Relaxed structures: amorphous Zr36Al26La26Ti12 oxide

A learned potential made each cell by melting and quenching, and DFT then relaxed it at 0 K.

A cell of the glass, with its volume free (Al10La10O64Ti4Zr13), relaxed in r2SCAN+rVV10:
101
Lattice="10.9681 0 0 0 10.9681 0 0 0 10.9681" pbc="T T T"
Zr 7.764 2.005 0.045
Ti 3.331 1.682 0.322
O 8.834 3.716 0.473
O 5.959 2.584 0.589
O 6.439 9.467 0.716
O 6.709 5.799 0.816
O 3.494 3.487 1.123
Ti 1.607 9.873 1.129
O 2.031 0.821 1.234
O 1.364 5.728 1.207
O 9.452 6.313 1.396
O 3.349 9.259 1.49
La 10.86 2.089 1.563
O 8.381 1.03 1.667
O 10.82 10.422 1.697
Zr 5.014 10.344 1.833
Al 5.018 2.982 2.095
Al 0.115 6.867 2.096
O 1.285 8.239 2.091
La 8.428 9.645 2.109
Zr 8.168 4.713 2.248
O 4.425 1.286 2.326
Ti 2.511 4.751 2.301
O 6.479 3.721 2.947
O 9.303 3.268 3
O 1.411 3.564 3.073
O 9.983 8.199 3.153
O 3.255 6.122 3.292
O 6.501 10.647 3.284
Zr 2.983 8.142 3.452
O 4.787 8.991 3.502
O 4.037 3.553 3.635
O 0.381 6.066 3.632
O 0.368 1.249 3.678
Zr 0.131 10.145 3.889
O 2.235 10.157 3.916
La 7.796 1.645 4.03
O 8.559 5.521 4.092
La 2.59 1.641 4.325
O 9.116 10.421 4.447
La 10.616 3.987 4.735
Al 10.505 7.268 4.672
Zr 5.433 4.391 4.84
Al 5.603 10.03 4.82
O 6.071 6.27 4.948
O 0.721 8.542 5.12
Al 7.76 6.396 5.386
O 8.949 7.731 5.61
O 3.216 7.9 5.615
O 4.125 10.641 5.622
O 6.884 0.142 5.725
O 6.49 2.992 5.662
O 9.344 2.291 5.78
O 6.426 8.708 5.78
O 0.608 0.078 5.87
O 10.816 6.048 6.046
O 1.71 3.179 6.116
Zr 8.241 9.622 6.178
Zr 2.276 9.815 6.201
La 2.095 5.512 6.492
Al 10.439 1.211 6.603
O 4.473 4.852 6.645
O 7.749 5.741 7.032
La 4.998 7.489 7.053
O 9.246 0.124 7.334
O 2.551 0.856 7.275
La 7.099 1.541 7.496
Al 1.903 2.441 7.849
O 0.647 8.902 7.839
La 9.998 6.986 7.903
O 0.139 2.094 8.045
O 3.274 9.356 8.106
O 4.942 2.197 8.192
Al 4.508 3.906 8.174
O 8.274 8.844 8.166
O 2.703 6.773 8.348
O 5.748 10.315 8.277
O 2.773 3.978 8.496
Al 7.479 4.834 8.479
O 0.32 4.944 8.453
Zr 3.974 0.343 8.631
O 8.102 3.218 8.823
Ti 1.851 8.342 9.025
O 5.779 4.852 9.063
Zr 10.21 3.515 9.463
O 8.757 5.628 9.458
La 10.131 10.522 9.456
O 2.606 1.726 9.632
O 6.286 7.395 9.742
Zr 6.891 9.463 9.65
O 7.723 0.362 9.762
O 0.716 7.149 9.933
Zr 1.846 5.392 10.07
O 1.43 9.752 10.307
O 9.942 1.616 10.356
Al 5.428 5.975 10.491
O 4.408 0.253 10.729
O 0.751 3.696 10.719
O 3.734 5.882 10.705
O 8.805 8.757 10.726
Zr 8.22 6.848 10.901

A cell of the glass, with its volume free (Al9La9O63Ti5Zr13), relaxed in r2SCAN+rVV10:
99
Lattice="10.8587 0 0 0 10.8587 0 0 0 10.8587" pbc="T T T"
O 9.507 10.356 0.07
O 5.991 5.309 0.274
Ti 8.724 8.773 0.38
O 3.211 3.824 0.647
La 2.341 8.228 0.726
O 7.686 7.098 0.881
Zr 5.563 7.134 1.035
O 8.305 4.037 1.051
O 4.579 1.128 1.159
O 10.277 8.184 1.319
O 7.073 1.634 1.545
O 0.65 4.139 1.623
O 3.794 6.381 1.644
O 4.764 9.06 1.59
Zr 6.204 10.629 1.696
Ti 2.365 5.119 1.868
O 1.821 1.588 1.977
O 9.851 1.803 1.988
La 9.942 5.953 2.08
Ti 8.31 2.772 2.316
O 7.885 9.381 2.385
La 10.721 10.347 2.443
O 1.399 6.447 2.758
O 2.243 9.421 2.788
Zr 0.775 2.758 3.206
La 4.049 2.104 3.389
O 5.912 7.58 3.403
O 2.42 4.177 3.497
O 9.644 3.807 3.62
Zr 4.024 8.934 3.565
O 5.339 10.699 3.577
O 8.313 6.536 3.712
Al 7.595 8.162 3.683
O 7.414 2.593 4.018
O 5.196 4.15 4.052
O 10.75 1.24 4.324
O 3.644 6.993 4.318
O 10.352 9.269 4.48
O 2.231 1.811 4.801
Zr 1.974 5.949 4.83
O 8.074 0.197 4.931
Zr 5.412 6.029 4.888
O 10.733 6.337 4.917
Zr 8.999 1.946 5.234
Al 6.315 3.228 5.268
Zr 8.911 5.288 5.259
O 7.822 8.65 5.398
O 3.978 9.604 5.491
Al 0.008 7.975 5.579
O 4.991 2.101 5.721
O 6.976 4.817 5.686
Al 9.17 9.903 5.739
O 1.714 7.798 5.85
Ti 1.04 0.944 5.983
La 6.009 10.774 6.042
O 9.782 3.641 6.117
O 1.645 4.51 6.197
O 4.152 5.462 6.416
O 6.007 7.28 6.528
O 10.027 0.498 6.557
O 7.419 2.311 6.628
Al 2.745 9.004 6.562
O 9.931 8.649 6.904
O 1.703 10.357 6.929
O 8.892 6.132 7.052
O 1.168 2.174 7.236
La 3.409 3.189 7.226
Zr 7.916 7.816 7.434
Zr 0.205 4.113 7.618
O 3.561 8.27 7.924
O 7.912 9.917 7.886
O 0.494 6.102 8.109
Zr 4.805 6.601 8.106
Al 7.876 2.693 8.295
O 5.361 10.285 8.436
O 9.587 2.939 8.617
La 10.641 10.281 8.779
O 6.723 6.885 8.89
O 7.12 4.092 9.037
O 3.942 4.965 8.97
Al 6.926 10.6 9.192
O 7.195 1.455 9.347
O 1.4 3.742 9.26
Al 4.22 9.281 9.26
O 3.867 2.12 9.371
Ti 0.093 6.825 9.63
O 9.124 7.826 9.556
O 0.922 8.456 9.694
Al 2.615 4.692 10.058
Zr 7.801 5.672 10.147
O 4.575 7.75 10.134
O 0.923 0.978 10.203
O 3.135 10.149 10.294
O 9.849 5.457 10.447
La 10.483 2.834 10.731
La 5.684 3.02 10.688
O 6.908 9.739 10.746
Zr 2.828 1.211 10.807
O 1.678 6.051 10.771

A cell of the glass, with its volume free (Al9La9O61Ti4Zr13), relaxed in r2SCAN+rVV10:
96
Lattice="10.8412 0 0 0 10.8412 0 0 0 10.8412" pbc="T T T"
O 6.005 10.03 0.13
O 10.566 9.135 0.258
O 1.222 1.293 0.394
O 4.894 4.732 0.374
Zr 3.197 5.831 0.369
Ti 10.363 2.025 0.473
O 5.789 2.174 0.658
Al 3.158 8.822 0.717
Zr 0.324 7.179 0.795
O 4.367 7.535 0.835
O 9.066 0.768 0.882
O 9.197 6.572 1.081
Al 8.904 4.794 1.16
O 10.163 3.55 1.373
Al 9.913 10.159 1.547
O 7.25 4.376 1.657
O 4.283 0.406 1.896
Ti 5.2 3.514 1.919
O 1.856 6.247 1.949
La 6.728 0.201 2.31
O 6.788 7.474 2.288
O 2.464 9.116 2.323
O 3.503 3.223 2.483
O 8.664 9.427 2.571
O 0.123 0.073 2.747
O 10.778 7.94 2.693
La 2.27 0.914 2.8
Zr 8.711 7.355 2.987
O 9.222 5.209 3.111
O 6.259 2.535 3.175
O 5.292 5.047 3.351
Zr 1.787 7.67 3.586
Zr 7.279 4.301 3.72
Zr 5.52 7.349 3.94
O 3.569 6.948 4.148
O 5.771 9.421 4.056
O 8.843 3.053 4.44
Zr 10.479 4.314 4.441
O 7.851 0.329 4.515
O 1.208 2.964 4.451
La 3.274 4.569 4.516
O 7.34 6.321 4.47
O 1 5.898 4.625
La 10.043 10.071 4.709
O 9.441 7.665 4.918
O 1.603 0.343 5.418
Al 6.666 10.138 5.357
O 1.052 8.435 5.469
O 6.53 3.568 5.643
Zr 7.901 1.961 5.843
Al 1.458 2.049 5.99
O 9.738 5.294 6.014
Al 0.029 6.863 6.015
O 5.709 7.439 6.008
O 9.848 1.078 6.181
O 3.184 2.547 6.329
Zr 7.86 7.086 6.343
O 6.177 0.696 6.36
O 7.652 9.166 6.415
O 4.374 5.353 6.67
Zr 2.09 9.746 6.917
Al 5.934 4.553 6.96
O 0.587 2.977 7.253
O 3.073 7.958 7.308
O 1.138 6.028 7.401
O 9.657 7.463 7.391
O 3.84 10.531 7.389
Zr 4.628 1.494 7.461
O 7.303 5.491 7.542
Al 4.587 7.039 7.469
O 8.392 2.461 7.745
Ti 10.089 1.344 8.001
O 1.083 0.518 8.229
O 5.309 3.424 8.161
La 2.748 4.048 8.338
La 9.943 4.863 8.401
O 1.031 8.833 8.364
La 6.736 9.75 8.626
O 9.292 10.621 8.574
Ti 1.875 7.156 8.683
O 5.709 7.711 8.671
O 3.549 6.221 9.025
O 5.872 1.033 9.051
Zr 9.898 8.681 9.106
O 3.327 1.757 9.31
O 10.08 2.471 9.604
O 10.773 6.83 9.645
Al 1.971 0.671 9.744
La 7.023 3.076 9.761
O 8.108 8.278 9.765
O 8.467 4.782 10.23
O 1.708 4.887 10.209
O 2.989 10.215 10.456
O 2.098 7.691 10.622
Zr 4.674 0.625 10.747
La 6.542 6.899 10.826

A cell of the glass, with its volume free (Al10La10O64Ti4Zr13), relaxed in r2SCAN+rVV10:
101
Lattice="10.9936 0 0 0 10.9936 0 0 0 10.9936" pbc="T T T"
O 5.96 2.401 0.041
O 5.581 5.531 0.017
O 1.15 6.148 0.09
O 5.893 8.475 0.067
O 9.351 2.093 0.447
O 4.974 10.844 0.481
Zr 4.062 1.892 0.699
La 3.435 5.47 1.001
O 1.723 9.631 1.078
O 2.033 1.4 1.226
O 0.226 3.979 1.36
O 9.118 5.6 1.414
Zr 7.044 6.244 1.394
La 3.953 8.852 1.367
Zr 9.073 3.527 1.751
Zr 0.085 6.144 1.803
Zr 6.739 0.09 1.902
O 10.182 8.034 1.965
O 4.112 3.431 2.134
O 7.095 4.419 2.225
O 5.108 6.819 2.334
O 2.051 6.894 2.526
O 8.441 10.224 2.539
O 7.598 1.902 2.588
O 5.082 1.15 2.711
O 7.531 7.528 3.028
O 5.697 9.625 2.974
La 1.478 2.802 3.142
Zr 5.866 3.055 3.106
Al 8.91 8.618 3.101
La 0.886 9.344 3.335
O 9.974 3.088 3.491
O 0.306 5.384 3.743
O 0.602 0.703 3.93
O 3.258 9.481 3.893
Zr 5.693 7.725 4.101
O 2.8 4.548 4.243
Al 2.235 6.21 4.193
La 9.125 0.952 4.354
O 9.812 9.094 4.521
Zr 4.827 10.97 4.543
O 3.228 1.555 4.654
Ti 9.93 4.585 4.895
O 8.693 5.81 4.913
O 3.836 7.019 4.939
O 5.505 3.374 4.958
O 6.704 0.459 5.08
O 1.489 7.48 5.15
O 5.39 9.147 5.538
O 8.853 3.111 5.712
O 6.137 6.455 5.694
Ti 3 8.728 5.661
Zr 1.578 0.721 5.791
Zr 3.658 3.408 5.759
O 1.326 9.669 5.86
O 1.513 2.91 6.059
O 10.396 0.648 6.317
Al 7.748 6.337 6.336
O 3.521 10.671 6.305
O 10.744 5.044 6.476
La 10.667 7.961 6.627
O 8.293 7.938 6.691
Al 4.684 6.563 6.791
O 3.893 4.991 6.978
La 7.262 9.958 7.068
Al 0.7 3.836 7.31
O 3.682 8 7.334
O 3.988 2.284 7.52
Zr 8.623 3.193 7.651
O 8.106 5.248 7.686
O 1.478 0.687 7.851
Ti 10.561 0.503 8.116
Zr 3.642 0.429 8.24
O 10.621 2.702 8.18
O 10.066 9.718 8.218
O 5.632 6.435 8.34
O 6.819 2.738 8.41
O 8.712 1.101 8.51
O 1.32 7.549 8.519
O 5.476 10.745 8.684
O 1.265 4.639 8.76
Al 2.898 8.117 8.93
La 4.978 4.044 8.955
O 7.425 9.168 9.166
O 10.004 6.625 9.286
Al 8.552 5.653 9.386
Al 0.717 6.19 9.39
O 2.782 9.783 9.498
O 8.645 3.962 9.879
O 2.983 1.225 10.006
Al 5.681 7.038 9.977
O 0.172 0.322 10.156
Zr 7.74 1.932 10.172
O 3.787 7.272 10.2
La 9.287 8.897 10.25
Al 6.148 10.024 10.168
La 0.827 2.88 10.387
O 7.635 6.752 10.42
O 3.29 3.602 10.643
Ti 1.79 10.878 10.777
O 7.497 10.974 10.964

A cell of the glass, with its volume free (Al9La9O63Ti5Zr13), relaxed in r2SCAN+rVV10:
99
Lattice="10.8775 0 0 0 10.8775 0 0 0 10.8775" pbc="T T T"
La 8.185 6.409 0.179
O 3.38 6.899 0.433
O 9.186 8.523 0.368
O 4.052 9.323 0.381
Zr 1.657 5.613 0.475
Zr 1.883 8.684 0.601
O 5.633 1.461 0.652
O 2.925 3.894 0.709
Al 7.943 9.556 0.906
Al 1.358 2.821 1.148
O 8.598 0.252 1.157
Al 7.283 1.4 1.324
O 10.498 2.205 1.516
La 5.12 4.035 1.628
O 7.397 4.761 1.6
Zr 9.376 3.945 1.763
O 2.235 1.45 1.865
O 0.812 4.433 2
O 1.341 6.996 2.009
O 7.077 8.699 2.198
O 9.386 6.25 2.38
O 2.203 9.411 2.447
La 4.673 8.374 2.479
O 7.84 2.429 2.67
O 6.517 0.361 2.951
O 5.281 6.112 3.042
O 4.615 2.229 3.175
Ti 3.114 1.317 3.382
Zr 0.218 6.085 3.438
La 9.852 1.232 3.634
Al 7.165 9.74 3.646
O 9.685 4.16 3.695
Ti 6.489 1.86 4.105
La 7.705 5.615 4.101
O 8.787 10.048 4.142
O 3.333 7.497 4.314
O 3.591 10.564 4.253
O 6.285 3.69 4.429
Zr 1.935 9.062 4.417
O 1.929 2.325 4.454
Al 4.337 6.116 4.526
O 0.363 7.897 4.553
O 5.835 9.129 4.631
O 3.674 4.461 4.796
O 1.139 5.343 5.144
O 0.73 10.665 5.068
Al 2.08 3.917 5.251
O 7.748 1.506 5.393
O 5.294 1.335 5.709
Al 5.147 4.004 5.715
O 8.944 7.061 5.652
O 10.269 2.089 5.781
O 5.451 5.792 5.875
La 9.739 9.267 6.044
Zr 4.583 10.078 5.998
O 8.403 4.395 6.228
Zr 1.223 1.452 6.38
O 2.933 8.947 6.475
O 3.058 0.533 6.918
Al 9.172 2.942 6.851
O 2.085 3.288 6.908
Ti 6.621 1.182 7.011
O 6.615 10.251 6.997
Zr 8.772 6.018 7.337
O 5.231 3.727 7.42
La 1.74 6.617 7.433
O 6.849 7.224 7.386
O 0.485 8.596 7.708
O 7.909 2.21 7.894
O 0.586 0.456 7.989
O 10.589 5.645 8.014
Zr 5.737 5.687 8.096
O 10.208 3.038 8.29
Zr 2.196 10.136 8.301
O 3.933 6.433 8.469
O 8.903 9.925 8.538
Zr 7.071 8.861 8.612
O 4.924 9.338 8.665
O 5.751 1.439 8.761
O 7.529 4.82 8.83
O 8.731 7.403 8.95
La 3.24 3.027 9.115
Al 0.085 4.286 9.244
O 1.763 5.007 9.326
O 2.558 8.425 9.329
Ti 6.841 3.055 9.382
Zr 10.299 8.612 9.505
O 3.141 0.591 9.616
Ti 4.245 7.771 9.798
O 6.047 7.159 9.878
La 10.062 1.237 9.967
O 5.378 4.009 10.02
Zr 4.973 0.059 10.248
O 0.99 2.736 10.247
O 0.691 10.011 10.42
O 0.648 7.277 10.464
O 6.781 9.812 10.468
O 7.926 2.522 10.754
O 10.1 4.81 10.762

A cell of the glass, with its volume free (Al10La10O64Ti4Zr13), relaxed in r2SCAN+rVV10:
101
Lattice="11.1472 0 0 0 11.1472 0 0 0 11.1472" pbc="T T T"
O 10.955 3.608 0.314
O 5.04 5.15 0.287
Ti 4.337 3.499 0.408
La 10.623 6.316 0.448
O 7.789 3.638 0.652
O 1.343 1.486 0.842
Zr 7.09 5.735 0.795
O 11.098 8.455 0.834
Al 2.239 0 0.907
O 3.765 8.239 0.905
Zr 5.738 8.877 0.953
O 6.498 10.792 0.969
O 3.921 0.374 1.065
Al 10.716 1.449 1.073
O 5.726 2.175 1.246
O 10.353 10.89 1.6
O 1.241 5.501 1.796
Zr 1.323 3.488 1.93
O 8.636 6.284 1.98
Al 6.991 3.095 2.146
La 3.51 6.181 2.056
O 6.037 7.145 2.202
Al 0.098 9.472 2.219
O 3.574 3.548 2.293
O 1.763 10.123 2.321
O 6.563 4.722 2.645
Zr 5.357 0.659 2.687
O 10.845 2.153 2.687
O 5.193 9.632 2.907
O 8.096 2.387 3.288
Zr 7.396 6.25 3.73
O 10.566 8.995 3.733
O 3.74 0.461 3.841
La 9.437 0.578 3.823
O 5.679 2.549 3.804
Zr 3.183 9.563 3.801
O 6.934 0.052 3.925
O 1.524 3.571 3.896
O 3.049 7.55 3.894
Al 4.247 3.597 3.997
O 7.781 8.449 3.994
O 4.095 5.33 4.326
Ti 6.393 9.518 4.518
Al 9.421 8.118 4.69
O 9.139 6.384 4.755
La 1.834 1.368 4.879
Ti 7.294 2.655 5.05
Al 4.274 7.032 5.141
O 4.713 8.927 5.339
O 1.99 9.936 5.254
O 7.327 4.468 5.425
O 6.036 6.722 5.422
O 3.549 2.98 5.508
O 10.942 0.438 5.61
La 1.884 4.851 5.734
O 8.874 2.123 5.794
O 6.945 10.028 6.195
O 9.564 8.838 6.293
O 0.28 6.343 6.458
O 6.4 1.992 6.564
O 0.251 3.103 6.601
Al 6.495 5.514 6.631
O 3.264 6.767 6.625
La 9.7 4.841 6.713
La 0.87 8.643 6.743
O 2.486 0.933 7.086
Al 8.378 9.754 7.155
Zr 10.554 1.362 7.28
O 5.234 4.858 7.635
O 7.816 6.081 7.626
O 8.82 0.204 7.723
La 4.334 2.462 7.689
Al 7.543 1.444 7.829
La 5.208 9.647 7.817
O 2.562 4.226 8.214
O 2.732 9.485 8.25
O 0.219 10.541 8.217
O 8.611 2.729 8.448
Zr 3.712 6.015 8.419
O 7.526 9.036 8.499
Ti 2.053 0.129 8.634
O 6.308 0.654 8.818
O 0.773 1.722 9.01
O 4.71 7.63 8.958
O 10.63 4.507 9.112
Zr 8.082 7.259 9.249
O 3.599 0.717 9.397
Zr 1.174 3.568 9.568
O 9.904 7.875 9.588
O 2.297 6.8 9.768
O 4.951 2.721 10.061
Zr 3.087 8.594 10.153
Zr 9.165 3.38 10.312
O 4.929 9.764 10.292
La 10.319 10.068 10.309
O 8.508 5.538 10.396
Zr 5.353 0.679 10.642
O 1.748 10.212 10.611
O 9.605 1.422 10.842
O 6.961 7.631 10.945
O 2.551 3.805 11.112
